Relaxed crystal structures

Nb3GeC2 (P63/mmc), relaxed in r2SCAN:
{"group": "P6_3/mmc", "cell": {"a": 3.162, "c": 18.405}, "sites": [["Nb", "2a", 0, 0, 0], ["Nb", "4f", "1/3", "2/3", 0.1369], ["Ge", "2b", 0, 0, 0.25], ["C", "4f", "1/3", "2/3", 0.5713]]}

Nb3C2As (P63/mmc), relaxed in r2SCAN:
{"group": "P6_3/mmc", "cell": {"a": 3.256, "c": 17.364}, "sites": [["Nb", "2a", 0, 0, 0], ["Nb", "4f", "1/3", "2/3", 0.1397], ["As", "2b", 0, 0, 0.25], ["C", "4f", "1/3", "2/3", 0.5748]]}

Nb2BC (Cmcm), relaxed in PBEsol:
{"group": "Cmcm", "cell": {"a": 3.198, "b": 18.103, "c": 3.122}, "sites": [["Nb", "4c", 0, 0.0719, 0.25], ["Nb", "4c", 0, 0.3078, 0.25], ["B", "4c", 0, 0.4745, 0.25], ["C", "4c", 0, 0.1895, 0.25]]}

HfNbC2 (P4/nmm), relaxed in PBEsol:
{"group": "P4/nmm", "origin": 2, "cell": {"a": 3.202, "c": 9.038}, "sites": [["Nb", "2c", 0.25, 0.25, 0.1231], ["Hf", "2c", 0.25, 0.25, 0.627], ["C", "2c", 0.25, 0.25, 0.3706], ["C", "2c", 0.25, 0.25, 0.8781]]}

Nb4MoC5 (I4/m), relaxed in r2SCAN:
{"group": "I4/m", "cell": {"a": 7.046, "c": 4.46}, "sites": [["Mo", "2a", 0, 0, 0], ["Nb", "8h", 0.1997, 0.3964, 0], ["C", "2b", 0, 0, 0.5], ["C", "8h", 0.3003, 0.1013, 0]]}

HfNb4C5 (I4/mmm), relaxed in PBEsol:
{"group": "I4/mmm", "cell": {"a": 3.169, "c": 22.37}, "sites": [["Hf", "2a", 0, 0, 0], ["Nb", "4e", 0, 0, 0.2005], ["Nb", "4e", 0, 0, 0.3989], ["C", "4e", 0, 0, 0.1015], ["C", "4e", 0, 0, 0.2998], ["C", "2b", 0, 0, 0.5]]}

Nb2VC3 (P4/nmm), relaxed in PBEsol:
{"group": "P4/nmm", "origin": 2, "cell": {"a": 3.091, "c": 13.012}, "sites": [["Nb", "2c", 0.25, 0.25, 0.0853], ["Nb", "2c", 0.25, 0.25, 0.7408], ["V", "2c", 0.25, 0.25, 0.4233], ["C", "2c", 0.25, 0.25, 0.2592], ["C", "2c", 0.25, 0.25, 0.5761], ["C", "2c", 0.25, 0.25, 0.9136]]}

TaNb2C3 (I4/mmm), relaxed in r2SCAN:
{"group": "I4/mmm", "cell": {"a": 3.162, "c": 13.452}, "sites": [["Ta", "2a", 0, 0, 0], ["Nb", "4e", 0, 0, 0.3305], ["C", "4e", 0, 0, 0.1645], ["C", "2b", 0, 0, 0.5]]}
